Relaxed point defects in Zr5TaN6 (C2/m)

Each is one defect in a periodic cell, named by the atoms that it adds and removes. Nearby atoms may have rearranged, and its site needn't be the most stable one. Unless it was free, the lattice is the bulk crystal's, which may come from another functional.

O in place of one N atom (N35OTa6Zr30), relaxed in r2SCAN:
72
Lattice="3.743 0 -10.502 -4.6106 -4.8282 -10.5196 -9.2212 0 -21.0393" pbc="T T T"
N -10.062 -4.805 -38.12
Zr -9.142 -3.272 -36.734
Ta -10.115 -4.804 -34.222
Zr -7.324 -3.213 -34.169
N -6.361 -4.826 -32.882
N -9.202 -3.245 -32.883
N -6.415 -1.573 -32.875
Zr -8.253 -1.612 -31.519
N -10.145 -4.819 -30.225
N -7.346 -3.197 -30.227
Ta -11.991 -4.824 -28.953
Ta -6.471 -4.711 -29.048
Zr -9.197 -3.234 -28.908
Zr -6.397 -1.598 -28.901
N -5.507 -3.29 -27.632
N -11.092 -3.235 -27.635
N -8.292 -1.577 -27.641
Zr -10.135 -4.816 -26.3
Zr -7.343 -3.215 -26.279
Zr -10.124 -1.608 -26.283
Zr -4.568 -1.61 -26.292
Zr -7.349 -0.004 -26.282
Zr -4.532 -4.79 -26.213
N -9.192 -3.241 -24.945
N -3.622 -3.217 -24.943
N -6.408 -1.589 -24.935
N -3.648 -0.019 -24.943
Zr -5.498 -3.231 -23.657
Zr -8.287 -1.602 -23.664
Zr -2.707 -1.607 -23.656
N -1.807 -3.251 -22.375
N -7.38 -3.233 -22.378
N -4.598 -1.572 -22.386
N -7.321 -0.015 -22.36
Zr -6.453 -4.821 -21.031
Zr -9.213 -3.234 -21.022
Zr -3.641 -3.203 -21.016
Zr -6.421 -1.611 -21.008
Zr -0.867 -1.602 -20.995
Zr -3.647 -0.014 -21.017
N -5.496 -3.24 -19.695
N -8.283 -1.588 -19.707
N -2.698 -1.591 -19.651
Ta -4.596 -4.796 -18.403
Zr -1.818 -3.283 -18.433
Zr -7.368 -3.227 -18.406
Zr -4.584 -1.602 -18.407
N -3.655 -3.227 -17.107
N -6.457 -1.58 -17.122
O -0.895 -1.574 -17.118
N -3.588 -0.019 -17.099
Zr -5.516 -3.231 -15.777
Zr -2.782 -1.617 -15.706
N -1.826 0 -14.452
N -4.617 -4.827 -14.439
N -1.803 -3.228 -14.435
N -4.594 -1.59 -14.436
N 0.984 -1.608 -14.433
Ta -3.649 -0.006 -13.181
Ta 1.876 -0.012 -13.179
Zr -3.663 -3.222 -13.14
Zr -0.884 -1.597 -13.143
N -2.765 -1.58 -11.855
N 0.074 -0.002 -11.816
Zr -4.605 -4.811 -10.513
Zr -1.836 -3.225 -10.513
N -3.671 -3.226 -9.165
N -0.882 -1.582 -9.17
N -3.706 -0.013 -9.163
N 1.856 -0.004 -9.177
Zr -2.694 -1.612 -7.92
N -1.826 -0.012 -6.575
